Relaxed structures from a DFT study of these cases:
- a regular Si-Si bond with added F near the interface of SiO2 on Si(001)
- a regular Si-Si bond near the interface of SiO2 on Si(001)

They can include metastable forms and reference structures, such as a clean host or a free molecule. Learned potentials proposed many of the starting structures, and made any amorphous part.

A periodic cell (FH6O86Si166, charge +1), relaxed in r2SCAN:
259
Lattice="12.1738 0 0 0 12.1738 0 -0.3008 0.1299 29.8115" pbc="T T T"
Si 9.341 11.254 0.102
O 3.816 1.405 0.182
O 5.873 6.051 0.25
Si 2.534 8.982 0.413
O 10.356 10.041 0.431
Si 2.264 0.943 0.514
Si 11.833 7.685 0.606
Si 7.084 10.588 0.6
Si 5.291 1.94 0.673
Si 11.902 3.908 0.741
Si 4.346 5.522 0.729
Si 9.559 3.264 0.909
Si 7.212 6.543 1.047
O 9.88 0.26 1.054
Si 2.328 11.004 1.673
Si 6.097 0.094 1.916
Si 3.479 7.357 1.883
Si 10.899 9.414 1.873
Si 1.101 2.42 1.95
Si 12.083 5.87 1.986
Si 7.157 8.66 1.984
Si 4.775 3.697 2.106
Si 9.654 1.373 2.242
Si 8.378 4.867 2.155
Si 0.499 10.414 3.138
Si 4.163 11.567 3.153
Si 2.882 3.111 3.349
Si 1.724 6.647 3.299
Si 5.291 8 3.296
Si 9.051 9.081 3.334
Si 7.787 0.676 3.441
Si 10.239 5.553 3.418
Si 11.574 1.773 3.46
Si 6.576 4.231 3.487
Si 3.525 1.201 4.592
Si 1.09 8.56 4.557
Si 10.87 3.666 4.71
Si 2.342 4.907 4.739
Si 5.972 6.164 4.685
Si 4.728 9.815 4.656
Si 8.434 10.95 4.675
Si 12.111 12.092 4.723
Si 7.177 2.435 4.837
Si 9.633 7.339 4.783
Si 1.757 0.587 6.035
Si 11.502 7.973 6.041
Si 2.902 9.154 5.988
Si 6.586 10.358 6.024
Si 5.302 1.807 6.061
Si 9.051 3.061 6.093
Si 0.506 4.296 6.07
Si 4.172 5.518 6.066
Si 7.787 6.725 6.085
Si 10.249 11.548 6.056
Si 9.659 1.218 7.41
Si 1.127 2.439 7.384
Si 4.759 3.665 7.404
Si 8.416 4.89 7.431
Si 12.083 6.13 7.406
Si 3.543 7.35 7.394
Si 7.187 8.551 7.427
Si 10.858 9.752 7.438
Si 2.337 10.954 7.405
Si 5.972 12.173 7.406
Si 7.812 0.627 8.749
Si 11.48 1.845 8.76
Si 2.939 3.065 8.757
Si 6.585 4.262 8.774
Si 10.256 5.514 8.765
Si 1.734 6.718 8.765
Si 5.369 7.93 8.781
Si 9.025 9.136 8.789
Si 0.512 10.383 8.778
Si 4.156 11.554 8.769
Si 3.551 1.233 10.106
Si 7.222 2.448 10.126
Si 10.885 3.684 10.12
Si 2.357 4.889 10.125
Si 5.972 6.085 10.144
Si 1.107 8.539 10.111
Si 4.769 9.751 10.137
Si 8.421 10.987 10.117
Si -0.088 12.217 10.135
Si 9.622 7.296 10.15
Si 1.736 0.649 11.495
Si 5.382 1.833 11.457
Si 9.05 3.094 11.478
Si 0.554 4.267 11.486
Si 4.156 5.485 11.531
Si 7.8 6.67 11.521
Si 11.464 7.917 11.473
Si 2.934 9.125 11.462
Si 6.597 10.383 11.477
Si 10.246 11.613 11.471
Si 9.671 1.287 12.829
Si -0.043 6.095 12.822
Si 7.177 8.538 12.806
Si 10.82 9.756 12.786
Si 2.321 10.951 12.785
Si 5.986 12.211 12.839
Si 1.18 2.472 12.901
Si 4.8 3.628 12.855
Si 8.434 4.857 12.929
Si 3.522 7.336 12.87
Si 8.98 9.184 14.139
Si 0.489 10.315 14.106
Si 4.133 11.54 14.144
Si 7.821 0.735 14.166
Si 11.49 1.887 14.216
Si 10.345 5.508 14.194
Si 5.364 7.966 14.185
Si 3.048 2.999 14.292
Si 6.568 4.217 14.29
Si 1.728 6.687 14.264
Si 8.364 11.058 15.448
Si -0.107 12.145 15.435
Si 5.97 6.151 15.511
Si 9.712 7.391 15.459
Si 3.591 1.093 15.636
Si 10.924 3.703 15.627
Si 2.51 4.88 15.603
Si 1.042 8.537 15.574
Si 4.765 9.772 15.567
Si 7.147 2.381 15.748
Si 7.939 6.57 16.676
Si 10.272 11.431 16.741
Si 1.777 0.099 16.814
Si 2.82 9.346 16.837
Si 6.436 10.92 16.788
Si 8.897 3.534 16.874
Si 0.683 4.316 16.915
Si 11.246 8.456 16.907
Si 5.541 1.046 17.006
Si 4.297 5.563 17.038
O 8.294 5.04 17.146
O 10.722 9.949 17.277
O 2.316 10.816 17.338
O 0.405 5.789 17.558
H 4.786 4.338 17.74
H 10.024 0.144 17.908
O 7.833 7.597 17.942
O 1.279 0.776 18.207
O 1.038 3.364 18.197
O 3.05 8.416 18.183
O 6.887 10.148 18.179
O 9.277 3.062 18.398
O 11.355 7.834 18.416
Si 4.129 7.296 18.674
Si 11.733 6.327 18.823
Si 7.018 8.667 18.828
Si 1.601 2.109 19.043
O 10.403 5.439 18.967
O 5.52 8.079 18.981
Si 4.623 1.371 19.205
O 3.212 2.217 19.234
Si 9.689 4.121 19.562
O 4.34 12.05 19.811
O 0.468 6.282 20.141
O 5.64 2.159 20.198
O 3.699 6.721 20.16
O 7.822 8.822 20.218
O 8.382 4.616 20.345
O 0.81 1.986 20.45
O 10.756 3.402 20.503
H 2.146 11.051 20.623
O 6.058 5.73 20.75
O 8.035 1.504 21.07
H 2.396 8.032 21.074
O 8.715 11.167 21.13
Si 3.488 11.421 21.063
O 10.62 0.869 21.162
Si 11.562 2.198 21.182
Si 7.281 4.945 21.449
Si 4.715 6.367 21.394
Si 6.585 2.063 21.506
Si 8.138 9.711 21.531
Si 9.126 0.459 21.65
Si 0.571 6.918 21.618
O 1.681 8.084 21.717
O 4.242 10.116 21.658
O 11.309 7.547 22.006
O 6.758 3.558 22.11
O 3.403 0.373 22.231
O 5.091 7.712 22.197
O 4.059 5.26 22.37
O 6.757 9.825 22.356
O 9.246 9.046 22.483
O 5.914 1.113 22.646
O 0.889 5.677 22.61
O 7.844 5.901 22.632
Si 5.256 9.274 22.576
O 11.834 2.67 22.708
O 10.039 4.613 23.116
Si 4.393 1.16 23.227
O 3.941 2.707 23.223
Si 10.429 8.214 23.166
O 9.033 0.557 23.271
Si 3.927 4.255 23.63
Si 8.987 5.666 23.746
Si 11.049 3.554 23.808
O 9.744 7.053 24.092
O 11.391 9.119 24.119
Si 1.132 5.34 24.16
O 4.966 9.449 24.174
O 11.331 0.29 24.419
O 2.512 4.543 24.351
Si 9.881 0.99 24.565
O 4.319 0.469 24.703
O 10.124 2.58 24.708
O -0.058 4.375 24.706
O 5.088 4.527 24.741
O 1.758 12.057 24.918
O 1.175 6.72 24.989
O 8.332 5.036 25.081
O 4.842 7.073 25.157
Si 5.447 8.546 25.428
O 7.083 8.553 25.544
Si 0.273 12.208 25.543
Si 11.247 9.424 25.707
Si 3.133 0.138 25.752
O 9.13 0.523 25.902
Si 5.006 5.653 25.901
O 9.637 9.55 25.88
O -0.17 10.775 26.205
Si 1.133 7.416 26.441
O 0.348 1.351 26.526
O 2.27 8.565 26.516
Si 8.149 9.357 26.455
Si 7.829 5.071 26.596
O 11.86 8.173 26.573
O 2.946 1.428 26.728
O 6.391 5.797 26.74
O 3.315 11.041 26.734
O 7.508 10.805 26.762
O 3.769 5.305 26.867
O 4.849 9.02 26.862
O 7.547 3.607 27.193
Si 8.308 12.16 27.157
Si 3.352 9.514 27.253
Si 1.582 1.961 27.428
O 8.999 5.908 27.411
O 1.393 6.236 27.544
O 1.768 3.584 27.576
O 7.267 1.081 27.715
Si 2.483 5.039 27.806
O 8.416 8.514 27.833
Si 9.159 7.202 28.335
Si 7.295 2.55 28.387
O 9.315 11.781 28.366
O 1.271 1.254 28.859
O 3.093 9.399 28.853
H -0.19 4.274 29.136
O 5.898 2.652 29.224
O 10.502 7.401 29.151
H 6.003 10.46 29.172
O 3.065 5.168 29.32
O 8.56 2.785 29.359
F 8.003 6.744 29.476
O 0.755 8.467 29.803

A periodic cell (FH6O86Si166, charge +1), relaxed in r2SCAN:
259
Lattice="12.1738 0 0 0 12.1738 0 -0.3008 0.1299 29.8115" pbc="T T T"
Si 9.42 11.235 0.089
O 3.803 1.356 0.181
O 5.887 6.035 0.177
Si 2.53 8.953 0.374
O 10.402 9.993 0.4
Si 2.247 0.904 0.498
Si 11.842 7.613 0.621
Si 7.13 10.613 0.556
Si 5.276 1.882 0.674
Si 11.927 3.882 0.705
Si 4.355 5.497 0.673
Si 9.587 3.196 0.812
Si 7.235 6.541 0.927
O 9.971 0.194 1.091
Si 2.332 10.969 1.649
Si 3.504 7.333 1.837
Si 6.115 0.067 1.914
Si 1.117 2.403 1.931
Si 7.22 8.662 1.887
Si 10.932 9.376 1.851
Si 8.461 4.873 1.991
Si 12.14 5.82 1.998
Si 4.794 3.683 2.062
Si 9.687 1.357 2.216
Si 0.516 10.392 3.12
Si 4.174 11.54 3.126
Si 5.338 7.961 3.221
Si 2.905 3.103 3.322
Si 1.772 6.621 3.29
Si 9.079 9.069 3.295
Si 7.814 0.672 3.413
Si 11.59 1.779 3.45
Si 6.626 4.267 3.379
Si 10.261 5.541 3.37
Si 1.118 8.541 4.535
Si 3.548 1.19 4.561
Si 6.009 6.154 4.641
Si 4.771 9.79 4.606
Si 8.454 10.941 4.644
Si 10.881 3.668 4.691
Si 2.379 4.89 4.731
Si 9.652 7.324 4.745
Si -0.044 12.084 4.695
Si 7.218 2.464 4.769
Si 1.777 0.583 6.009
Si 5.336 1.825 6.007
Si 0.525 4.297 6.048
Si 4.213 5.508 6.042
Si 11.52 7.958 6.013
Si 2.939 9.131 5.953
Si 6.609 10.351 5.995
Si 10.27 11.539 6.03
Si 9.068 3.062 6.072
Si 7.811 6.721 6.057
Si 9.67 1.211 7.386
Si 1.142 2.436 7.36
Si 4.786 3.659 7.384
Si 8.432 4.889 7.414
Si -0.072 6.126 7.39
Si 3.572 7.339 7.374
Si 7.207 8.546 7.405
Si 10.877 9.743 7.413
Si 2.367 10.945 7.37
Si 5.996 12.182 7.365
Si 7.826 0.627 8.729
Si 11.493 1.845 8.738
Si 2.955 3.066 8.734
Si 1.754 6.717 8.746
Si 4.177 11.564 8.738
Si 6.604 4.261 8.762
Si 10.272 5.513 8.751
Si 5.389 7.93 8.766
Si 9.043 9.135 8.772
Si 0.534 10.376 8.75
Si 3.561 1.236 10.089
Si 7.235 2.447 10.116
Si 10.896 3.681 10.106
Si 2.371 4.888 10.11
Si 5.986 6.085 10.134
Si 9.636 7.296 10.139
Si 1.122 8.538 10.095
Si 4.787 9.76 10.116
Si 8.434 10.988 10.102
Si -0.073 12.215 10.112
Si 5.389 1.839 11.448
Si 2.946 9.135 11.444
Si 1.743 0.655 11.483
Si 9.062 3.095 11.472
Si 0.565 4.27 11.475
Si 4.166 5.488 11.522
Si 7.812 6.673 11.513
Si 11.477 7.918 11.465
Si 6.608 10.392 11.468
Si 10.259 11.618 11.456
Si 9.679 1.29 12.828
Si -0.038 6.092 12.821
Si 7.185 8.544 12.795
Si 10.831 9.763 12.775
Si 2.33 10.958 12.773
Si 5.991 12.222 12.837
Si 1.181 2.479 12.899
Si 4.804 3.632 12.855
Si 8.442 4.859 12.925
Si 3.526 7.344 12.857
Si 8.988 9.196 14.128
Si 0.499 10.326 14.101
Si 4.133 11.554 14.143
Si 7.825 0.749 14.17
Si 11.489 1.9 14.224
Si 10.35 5.504 14.201
Si 5.365 7.981 14.172
Si 3.045 3.011 14.296
Si 6.574 4.224 14.289
Si 1.733 6.695 14.261
Si 9.724 7.402 15.447
Si 8.362 11.065 15.445
Si -0.102 12.154 15.434
Si 5.968 6.167 15.496
Si 3.58 1.102 15.643
Si 2.502 4.891 15.617
Si 1.051 8.548 15.571
Si 4.767 9.785 15.562
Si 10.91 3.704 15.66
Si 7.147 2.394 15.765
Si 7.936 6.604 16.653
Si 10.271 11.442 16.731
Si 1.765 0.11 16.839
Si 2.828 9.358 16.84
Si 6.433 10.934 16.79
Si 8.873 3.564 16.927
Si 0.673 4.321 16.939
Si 11.253 8.469 16.904
Si 5.529 1.056 17.012
Si 4.304 5.577 17.035
O 8.275 5.077 17.135
O 10.725 9.962 17.267
O 2.317 10.826 17.346
O 0.378 5.783 17.593
H 4.801 4.35 17.729
H 10.024 0.161 17.895
O 7.84 7.643 17.907
O 1.255 0.774 18.237
O 1.028 3.359 18.211
O 3.071 8.428 18.182
O 6.875 10.172 18.188
O 11.369 7.861 18.416
O 9.182 3.147 18.484
Si 4.146 7.306 18.679
Si 11.707 6.35 18.847
Si 7.03 8.688 18.825
O 10.345 5.506 18.99
O 5.541 8.08 18.991
Si 1.574 2.11 19.077
Si 4.602 1.373 19.216
O 3.187 2.208 19.255
Si 9.654 4.199 19.638
O 4.336 12.049 19.823
O 5.614 2.18 20.196
O 0.428 6.296 20.173
O 3.718 6.723 20.158
O 7.856 8.829 20.204
O 0.786 2.019 20.492
O 10.774 3.47 20.508
O 8.431 4.708 20.538
H 2.146 11.021 20.606
O 6.077 5.748 20.848
O 10.587 0.916 21.136
O 8.003 1.522 21.053
H 2.372 7.965 21.122
O 8.703 11.192 21.089
Si 3.473 11.415 21.069
Si 11.526 2.245 21.209
Si 4.701 6.378 21.422
Si 6.552 2.061 21.508
Si 8.145 9.735 21.514
Si 9.101 0.481 21.625
Si 7.264 4.957 21.604
Si 0.521 6.893 21.668
O 4.228 10.132 21.702
O 1.691 7.997 21.802
O 11.281 7.573 22.039
O 3.352 0.376 22.224
O 6.721 3.533 22.155
O 5.054 7.728 22.225
O 6.752 9.832 22.317
O 3.996 5.272 22.365
O 9.253 9.109 22.491
O 5.877 1.082 22.62
Si 5.261 9.285 22.596
O 0.754 5.628 22.652
O 11.713 2.698 22.753
O 7.707 5.846 22.891
O 8.999 0.561 23.244
Si 4.36 1.154 23.211
O 3.923 2.704 23.185
Si 10.406 8.252 23.198
O 9.911 4.624 23.33
Si 3.869 4.245 23.608
Si 10.953 3.537 23.912
Si 8.906 5.718 23.973
O 9.685 7.122 24.121
O 11.386 9.147 24.147
Si 1.057 5.289 24.193
O 5.037 9.458 24.203
O 2.44 4.486 24.313
O 11.303 0.313 24.386
Si 9.825 0.944 24.567
O 4.297 0.477 24.692
O 5.02 4.528 24.723
O 10.043 2.53 24.795
O -0.107 4.321 24.786
O 1.736 12.097 24.891
O 1.129 6.671 25.02
O 4.888 7.077 25.167
O 8.365 5.255 25.434
Si 5.516 8.537 25.447
Si 0.252 12.264 25.511
O 7.148 8.493 25.558
Si 3.111 0.128 25.738
Si 11.296 9.473 25.737
O 9.057 0.372 25.857
Si 4.921 5.641 25.891
O 9.695 9.508 25.982
O -0.191 10.865 26.211
Si 1.189 7.413 26.448
O 0.326 1.4 26.497
O 2.446 8.431 26.47
Si 8.223 9.197 26.547
O -0.116 8.352 26.624
O 2.927 1.396 26.745
O 3.294 10.996 26.674
O 3.609 5.335 26.764
F 10.368 6.572 26.797
Si 7.654 4.999 26.858
O 6.196 5.677 26.877
O 4.938 9.05 26.88
O 7.576 10.625 26.95
O 7.394 3.434 27.128
Si 3.41 9.482 27.223
Si 8.332 12.037 27.183
Si 1.559 1.953 27.423
O 1.729 3.572 27.583
O 1.329 6.244 27.592
O 7.25 0.923 27.739
Si 2.415 5.038 27.791
O 8.5 8.209 27.816
Si 9.486 6.942 28.046
O 8.504 5.636 28.126
Si 7.26 2.411 28.362
O 9.412 11.808 28.37
O 1.246 1.231 28.849
O 3.086 9.387 28.817
H -0.149 4.283 29.114
H 6.028 10.482 29.147
O 5.887 2.548 29.223
O 8.557 2.691 29.293
O 3.076 5.141 29.275
O 10.452 7.232 29.293
O 0.751 8.423 29.798

A periodic cell (FH6O86Si166, charge +1), relaxed in r2SCAN:
259
Lattice="12.1738 0 0 0 12.1738 0 -0.3008 0.1299 29.8115" pbc="T T T"
O 1.11 8.347 0.035
Si 9.367 11.274 0.131
O 3.858 1.435 0.155
O 5.824 6.037 0.172
O 10.398 10.047 0.37
Si 2.315 0.961 0.526
Si 2.572 8.999 0.477
Si 11.895 7.671 0.637
Si 7.115 10.591 0.621
Si 5.329 1.98 0.671
Si 4.343 5.527 0.723
Si 7.286 6.556 0.726
Si 11.941 3.904 0.758
Si 9.609 3.239 0.946
O 9.949 0.21 1.141
Si 2.369 11.03 1.699
Si 10.914 9.422 1.83
Si 6.135 0.122 1.908
Si 3.517 7.357 1.908
Si 7.189 8.595 1.904
Si 1.147 2.427 1.965
Si 8.403 4.933 2.019
Si 12.124 5.862 2.013
Si 4.799 3.72 2.111
Si 9.707 1.364 2.289
Si 0.515 10.419 3.125
Si 4.209 11.591 3.161
Si 1.758 6.652 3.317
Si 5.35 8.005 3.276
Si 9.058 9.077 3.28
Si 7.813 0.692 3.45
Si 2.92 3.121 3.362
Si 6.641 4.28 3.423
Si 10.236 5.558 3.377
Si 11.624 1.781 3.485
Si 3.558 1.213 4.602
Si 1.114 8.571 4.554
Si 4.769 9.815 4.637
Si 8.454 10.942 4.65
Si 10.886 3.686 4.697
Si 6.009 6.173 4.666
Si 9.656 7.349 4.749
Si -0.031 12.087 4.729
Si 7.207 2.48 4.804
Si 2.374 4.914 4.752
Si 1.788 0.587 6.038
Si 5.343 1.833 6.047
Si 11.518 7.976 6.024
Si 2.937 9.163 5.973
Si 6.615 10.361 6.014
Si 10.267 11.544 6.04
Si 9.075 3.07 6.083
Si 0.523 4.306 6.063
Si 4.214 5.526 6.059
Si 7.818 6.735 6.068
Si 9.677 1.219 7.395
Si 1.144 2.444 7.374
Si 4.785 3.674 7.402
Si 8.441 4.899 7.42
Si -0.071 6.139 7.399
Si 3.571 7.357 7.382
Si 7.212 8.554 7.418
Si 10.878 9.753 7.427
Si 2.369 10.954 7.402
Si 6.003 12.185 7.388
Si 7.836 0.63 8.741
Si 11.497 1.845 8.749
Si 2.958 3.07 8.748
Si 6.611 4.269 8.768
Si 10.277 5.517 8.758
Si 1.757 6.724 8.752
Si 5.393 7.934 8.772
Si 9.046 9.137 8.782
Si 0.534 10.382 8.766
Si 4.188 11.562 8.758
Si 3.57 1.236 10.096
Si 7.242 2.451 10.119
Si 10.901 3.682 10.111
Si 2.373 4.893 10.116
Si 5.99 6.089 10.138
Si 9.64 7.297 10.144
Si 1.127 8.541 10.103
Si 4.793 9.755 10.129
Si 8.44 10.987 10.11
Si -0.071 12.215 10.123
Si 1.754 0.647 11.483
Si 5.4 1.833 11.45
Si 9.067 3.094 11.474
Si 0.569 4.267 11.477
Si 4.172 5.486 11.523
Si 7.816 6.673 11.516
Si 11.482 7.917 11.465
Si 2.954 9.127 11.452
Si 6.618 10.382 11.474
Si 10.263 11.61 11.463
Si 9.682 1.282 12.823
Si 4.812 3.627 12.848
Si -0.032 6.093 12.815
Si 7.194 8.537 12.806
Si 10.832 9.752 12.78
Si 2.337 10.949 12.776
Si 6 12.209 12.835
Si 1.194 2.469 12.89
Si 8.445 4.858 12.923
Si 3.537 7.336 12.863
Si 8.995 9.183 14.141
Si 0.503 10.308 14.096
Si 4.146 11.535 14.139
Si 7.834 0.729 14.166
Si 11.503 1.88 14.204
Si 10.354 5.51 14.188
Si 5.378 7.963 14.182
Si 3.059 2.994 14.284
Si 6.578 4.216 14.284
Si 1.741 6.683 14.256
Si -0.097 12.136 15.424
Si 5.976 6.147 15.511
Si 9.721 7.388 15.466
Si 8.374 11.054 15.455
Si 3.599 1.087 15.63
Si 10.926 3.696 15.609
Si 2.514 4.871 15.598
Si 1.053 8.53 15.567
Si 4.774 9.766 15.566
Si 7.153 2.378 15.742
Si 7.943 6.565 16.678
Si 10.289 11.424 16.74
Si 1.784 0.085 16.803
Si 2.828 9.334 16.835
Si 6.441 10.912 16.793
Si 8.904 3.529 16.862
Si 0.678 4.303 16.897
Si 11.262 8.45 16.911
Si 5.546 1.044 17.003
Si 4.3 5.55 17.036
O 8.307 5.036 17.147
O 10.74 9.944 17.285
O 2.328 10.806 17.337
O 0.396 5.772 17.55
H 4.792 4.327 17.739
H 10.049 0.14 17.907
O 7.825 7.581 17.954
O 1.272 0.756 18.197
O 1.014 3.348 18.183
O 3.046 8.4 18.184
O 6.878 10.132 18.188
O 9.29 3.058 18.388
O 11.38 7.829 18.424
Si 4.118 7.274 18.679
Si 11.739 6.313 18.819
Si 7.003 8.65 18.833
Si 1.577 2.094 19.026
O 10.397 5.446 18.986
O 5.506 8.061 18.996
Si 4.608 1.385 19.193
O 3.186 2.212 19.228
Si 9.674 4.122 19.554
O 4.343 12.062 19.811
O 0.484 6.246 20.137
O 5.601 2.191 20.198
O 3.677 6.699 20.168
O 7.796 8.803 20.235
O 8.35 4.606 20.319
O 0.77 1.965 20.426
O 10.723 3.403 20.519
H 2.155 11.024 20.601
O 6.033 5.736 20.761
O 10.568 0.863 21.15
O 7.972 1.486 21.081
H 2.376 8.041 21.054
O 8.675 11.155 21.128
Si 3.477 11.444 21.055
Si 11.528 2.181 21.165
Si 7.263 4.945 21.434
Si 4.689 6.364 21.41
Si 6.534 2.079 21.511
Si 8.122 9.694 21.538
Si 9.077 0.45 21.644
Si 0.566 6.908 21.599
O 1.668 8.08 21.706
O 4.255 10.175 21.7
O 11.29 7.527 21.957
O 6.741 3.568 22.115
O 3.33 0.428 22.189
O 5.045 7.73 22.189
O 4.066 5.263 22.422
O 6.762 9.789 22.402
O 9.263 9.049 22.474
O 0.864 5.709 22.649
O 7.849 5.899 22.609
Si 5.242 9.28 22.593
O 5.826 1.168 22.659
O 11.817 2.631 22.697
O 10.032 4.588 23.112
Si 10.418 8.168 23.129
Si 4.301 1.191 23.225
O 8.992 0.54 23.267
O 3.811 2.73 23.307
Si 3.889 4.285 23.701
Si 8.97 5.634 23.735
Si 11.032 3.515 23.794
O 9.736 7.025 24.074
O 11.43 9.01 24.122
Si 1.062 5.367 24.199
O 4.934 9.431 24.191
O 11.271 0.227 24.442
O 2.501 4.702 24.434
Si 9.835 0.965 24.564
O 4.232 0.42 24.663
O 10.109 2.549 24.698
O -0.07 4.321 24.703
O 5.054 4.47 24.826
O 1.671 11.998 24.912
O 8.305 5.022 25.068
O 0.904 6.741 25.067
O 4.884 7.01 25.103
Si 5.362 8.511 25.447
O 9.468 9.73 25.527
Si 11.057 9.47 25.613
Si 0.208 12.162 25.571
O 6.978 8.596 25.708
Si 3.058 12.267 25.723
O 9.099 0.513 25.905
Si 5.038 5.641 25.948
O -0.258 10.693 26.219
Si 8.135 9.454 26.426
Si 0.905 7.355 26.543
O 0.307 1.289 26.565
Si 7.948 5.21 26.627
O 2.901 1.389 26.689
O 6.445 5.826 26.745
O 11.374 8.04 26.67
O 1.866 8.637 26.659
O 3.204 10.988 26.701
O 4.576 8.869 26.815
O 3.762 5.39 26.921
O 7.486 10.861 26.858
O 9.248 6.104 27.168
Si 8.28 12.243 27.198
Si 3.153 9.482 27.267
Si 1.565 1.933 27.433
O 7.76 3.804 27.383
O 1.78 3.563 27.54
O 7.26 1.228 27.639
O 1.284 6.175 27.578
O 8.869 8.654 27.65
Si 9.93 7.45 27.737
Si 2.466 5.023 27.829
Si 7.365 2.638 28.435
O 9.293 11.901 28.408
O 1.294 1.251 28.874
O 3.056 9.415 28.871
O 10.706 7.337 29.112
O 5.948 2.739 29.241
H -0.145 4.265 29.154
F 7.814 6.833 29.17
H 6.047 10.514 29.173
O 2.999 5.162 29.349
O 8.618 2.645 29.44
